Relaxed structures: Fm-3m CaS(100) on Fd-3m Si(110)

4 cells of CaS(100) on 3 of Si(110), with [001] along [001]; the film is strained by +1.3% and −4.5% in the plane and +0.8% along its normal. The learned potential PET-MAD placed the film on the substrate, for up to three pairs of terminations. DFT then relaxed up to 6 Å on each side of the interface, with the rest of the substrate held and the rest of the film rigid, and the same atoms of each slab alone.

The interface (28 Ca, 6 H, 28 S and 72 Si atoms), relaxed in r2SCAN+rVV10:
134
Lattice="0 5.431 0 -11.5209 0 0 0 0 56" pbc="T T F"
H -11.513 2.223 6.839
H -7.673 2.223 6.839
H -3.832 2.223 6.839
H -9.589 4.58 6.839
H -5.749 4.58 6.839
H -1.909 4.58 6.839
Si -9.593 0.02 8.054
Si -5.753 0.02 8.054
Si -1.913 0.02 8.054
Si -11.513 1.355 8.055
Si -7.672 1.355 8.055
Si -3.832 1.355 8.055
Si -11.515 2.723 9.955
Si -7.675 2.723 9.955
Si -3.834 2.723 9.955
Si -9.594 4.077 9.954
Si -5.754 4.077 9.954
Si -1.914 4.077 9.954
Si -9.599 0.004 11.869
Si -5.758 0.004 11.869
Si -1.918 0.004 11.869
Si -11.517 1.359 11.867
Si -7.677 1.359 11.867
Si -3.836 1.359 11.867
Si -7.681 2.716 13.782
Si -3.84 2.716 13.782
Si 0 2.716 13.782
Si -9.601 4.073 13.782
Si -5.76 4.073 13.782
Si -1.92 4.073 13.782
Si -9.601 0 15.702
Si -5.76 0 15.702
Si -1.92 0 15.702
Si -7.681 1.358 15.702
Si -3.84 1.358 15.702
Si 0 1.358 15.702
Si -7.681 2.716 17.622
Si -3.84 2.716 17.622
Si 0 2.716 17.622
Si -9.601 4.073 17.622
Si -5.76 4.073 17.622
Si -1.92 4.073 17.622
Si -9.601 0 19.542
Si -5.76 0 19.542
Si -1.92 0 19.542
Si -7.681 1.358 19.542
Si -3.84 1.358 19.542
Si 0 1.358 19.542
Si -7.681 2.716 21.463
Si -3.84 2.716 21.463
Si 0 2.716 21.463
Si -9.601 4.073 21.463
Si -5.76 4.073 21.463
Si -1.92 4.073 21.463
Si -9.601 0 23.383
Si -5.76 0 23.383
Si -1.92 0 23.383
Si -7.681 1.358 23.383
Si -3.84 1.358 23.383
Si 0 1.358 23.383
Si -11.511 2.708 25.344
Si -7.698 2.711 25.294
Si -3.834 2.729 25.289
Si -9.612 4.081 25.345
Si -5.768 4.059 25.29
Si -1.904 4.077 25.295
Si -5.76 0 27.188
Si -1.915 0.029 27.192
Si -7.687 1.325 27.192
Si -3.842 1.352 27.186
Si -11.517 1.363 27.315
Si -9.607 5.425 27.316
Si -3.845 2.765 29.035
Si -7.591 2.628 29.09
Si -5.758 4.06 29.075
Si -2.002 4.184 29.112
Si -0.102 2.826 29.202
Si -9.507 3.962 29.204
S -0.349 2.041 31.355
S -9.26 4.757 31.351
Ca -8.957 2.022 31.759
Ca -0.654 4.777 31.765
Ca -3.472 2.038 31.917
Ca -6.137 4.764 31.934
S -6.242 2.029 32.182
S -3.37 4.773 32.192
S -9.178 2.03 34.696
S -0.43 4.766 34.701
Ca -0.487 2.051 34.833
Ca -9.122 4.745 34.834
Ca -6.23 2.035 34.853
S -3.298 2.047 34.86
S -6.312 4.75 34.864
Ca -3.377 4.762 34.857
Ca -9.124 2.041 37.67
S -6.244 2.041 37.67
Ca -3.364 2.041 37.67
S -0.484 2.041 37.67
S -9.124 4.756 37.67
Ca -6.244 4.756 37.67
S -3.364 4.756 37.67
Ca -0.484 4.756 37.67
S -9.124 2.041 40.535
Ca -6.244 2.041 40.535
S -3.364 2.041 40.535
Ca -0.484 2.041 40.535
Ca -9.124 4.756 40.535
S -6.244 4.756 40.535
Ca -3.364 4.756 40.535
S -0.484 4.756 40.535
Ca -9.124 2.041 43.4
S -6.244 2.041 43.4
Ca -3.364 2.041 43.4
S -0.484 2.041 43.4
S -9.124 4.756 43.4
Ca -6.244 4.756 43.4
S -3.364 4.756 43.4
Ca -0.484 4.756 43.4
S -9.122 2.04 46.236
S -3.362 2.04 46.236
S -6.242 4.756 46.236
S -0.482 4.756 46.236
Ca -6.239 2.039 46.272
Ca -0.479 2.039 46.272
Ca -9.119 4.755 46.272
Ca -3.359 4.755 46.272
Ca -9.119 2.039 49.046
Ca -3.359 2.039 49.046
Ca -6.239 4.755 49.046
Ca -0.478 4.755 49.046
S -6.239 2.04 49.131
S -0.479 2.04 49.131
S -9.119 4.756 49.131
S -3.359 4.756 49.131

The strained slab of Fm-3m CaS(100) alone (28 Ca and 28 S atoms), relaxed in r2SCAN+rVV10:
56
Lattice="0 5.431 0 -11.5209 0 0 0 0 30.24" pbc="T T F"
S -6.237 2.034 6.522
S -0.477 2.034 6.522
S -3.357 4.75 6.522
S -9.118 4.75 6.522
Ca -9.118 2.035 6.619
Ca -3.357 2.034 6.619
Ca -6.238 4.75 6.619
Ca -0.478 4.749 6.619
S -9.119 2.034 9.413
Ca -6.239 2.034 9.391
S -3.359 2.034 9.413
Ca -0.478 2.034 9.391
Ca -9.119 4.75 9.39
S -6.239 4.75 9.413
Ca -3.359 4.75 9.39
S -0.478 4.75 9.413
Ca -9.121 2.035 12.256
S -6.241 2.035 12.256
Ca -3.36 2.035 12.256
S -0.48 2.035 12.256
S -9.121 4.75 12.256
Ca -6.241 4.75 12.256
S -3.36 4.75 12.256
Ca -0.48 4.75 12.256
S -9.121 2.035 15.121
Ca -6.241 2.035 15.121
S -3.36 2.035 15.121
Ca -0.48 2.035 15.121
Ca -9.121 4.75 15.121
S -6.241 4.75 15.121
Ca -3.36 4.75 15.121
S -0.48 4.75 15.121
Ca -9.121 2.035 17.986
S -6.241 2.035 17.986
Ca -3.36 2.035 17.986
S -0.48 2.035 17.986
S -9.121 4.75 17.986
Ca -6.241 4.75 17.986
S -3.36 4.75 17.986
Ca -0.48 4.75 17.986
S -9.119 2.034 20.822
S -3.358 2.034 20.822
S -6.239 4.75 20.822
S -0.478 4.75 20.822
Ca -6.236 2.033 20.858
Ca -0.475 2.033 20.858
Ca -9.116 4.749 20.858
Ca -3.355 4.749 20.858
Ca -9.116 2.033 23.633
Ca -3.355 2.033 23.633
Ca -6.235 4.749 23.633
Ca -0.475 4.749 23.633
S -6.236 2.034 23.717
S -0.475 2.034 23.717
S -9.116 4.75 23.717
S -3.355 4.75 23.717
